Relaxed point defects in Mo3Ge2Si10W3 (P4mm)

Each is one defect in a periodic cell, named by the atoms that it adds and removes. Nearby atoms may have rearranged, and its site needn't be the most stable one. Unless it was free, the lattice is the bulk crystal's, which may come from another functional.

One interstitial H atom (Ge8HMo12Si40W12), relaxed in r2SCAN with the lattice free:
73
Lattice="6.4587 0 0 6.4587 6.4627 0 -16.1468 -16.1568 23.6388" pbc="T T T"
Mo 0.01 -0.007 0.014
Mo 3.24 -0.008 0.012
Mo 3.24 3.225 0.012
Mo 6.469 3.225 0.014
Ge 1.625 1.609 1.331
Ge 4.854 1.609 1.331
Ge 4.852 4.84 1.332
Ge 8.086 4.84 1.332
Ge 0.01 -0.017 2.827
Ge 3.24 -0.007 2.837
Ge 3.24 3.224 2.837
Ge 6.469 3.234 2.827
Mo -1.606 -1.623 4.195
Mo 1.627 -1.623 4.195
Mo 1.634 1.609 4.19
Mo 4.845 1.609 4.19
H 6.469 1.609 5.056
Si -3.219 -3.239 5.476
Si 0.01 -3.104 5.511
Si 0.01 -0.141 5.511
Si 3.24 -0.006 5.476
Si 1.663 -1.623 6.818
Si 4.816 -1.623 6.818
Si 1.648 1.609 6.812
Si 4.831 1.609 6.812
W -3.219 -3.241 8.087
W 0.01 -3.237 8.074
W 0.01 -0.009 8.074
W 3.24 -0.005 8.087
Si -4.839 -4.854 9.379
Si -1.599 -4.854 9.379
Si -1.599 -1.623 9.381
Si 1.619 -1.623 9.381
Si -6.449 -6.47 10.706
Si -3.219 -6.469 10.706
Si -3.219 -3.239 10.706
Si 0.01 -3.238 10.706
Mo -8.063 -8.085 11.976
Mo -4.834 -8.085 11.976
Mo -4.835 -4.854 11.976
Mo -1.604 -4.854 11.976
Si -6.449 -6.47 13.264
Si -3.219 -6.469 13.264
Si -3.219 -3.239 13.264
Si 0.01 -3.238 13.264
Si -8.063 -8.085 14.589
Si -4.834 -8.085 14.589
Si -4.834 -4.854 14.589
Si -1.605 -4.854 14.589
W -9.678 -9.701 15.872
W -6.449 -9.701 15.872
W -6.449 -6.47 15.872
W -3.219 -6.47 15.872
Si -11.293 -11.317 17.154
Si -8.063 -11.317 17.154
Si -8.063 -8.085 17.154
Si -4.834 -8.085 17.154
Si -9.678 -9.701 18.481
Si -6.449 -9.701 18.481
Si -6.449 -6.47 18.481
Si -3.219 -6.47 18.481
W -11.293 -11.317 19.763
W -8.063 -11.317 19.763
W -8.063 -8.085 19.763
W -4.834 -8.085 19.763
Si -12.907 -12.932 21.049
Si -9.678 -12.933 21.049
Si -9.678 -9.701 21.049
Si -6.449 -9.701 21.049
Si -14.522 -14.548 22.358
Si -11.293 -14.548 22.358
Si -11.292 -11.317 22.358
Si -8.063 -11.317 22.358
